Relaxed point defects in Ta6Ir2Pt5Sn7 (C2)

Each is one defect in a periodic cell, named by the atoms that it adds and removes. Nearby atoms may have rearranged, and its site needn't be the most stable one. Unless it was free, the lattice is the bulk crystal's, which may come from another functional.

One interstitial He atom (HeIr2Pt5Sn7Ta6), relaxed in r2SCAN with the lattice free:
21
Lattice="0 6.2338 0 6.9507 -3.1169 0.005 15.2844 -12.4676 -9.7238" pbc="T T T"
Pt 19.95 -13.932 -8.967
Sn 17.816 -12.466 -8.38
Ta 18.032 -9.41 -8.329
Pt 15.974 -7.99 -7.475
Sn 13.898 -6.31 -7.077
Ta 13.825 -9.41 -6.963
Ir 11.795 -7.875 -6.263
Sn 9.719 -6.389 -5.489
Ta 9.708 -3.231 -5.543
Pt 14.564 -4.819 -4.865
Ta 12.47 -6.348 -4.193
Sn 12.459 -3.272 -4.247
Ir 10.383 -4.758 -3.473
Ta 8.353 -0.059 -2.773
Sn 8.28 -3.193 -2.659
Pt 6.204 1.361 -2.261
Ta 4.146 -0.06 -1.407
Sn 4.362 3.118 -1.356
Pt 2.228 1.652 -0.769
Sn 6.922 -0.06 -0.004
He 6.922 3.061 -0.004
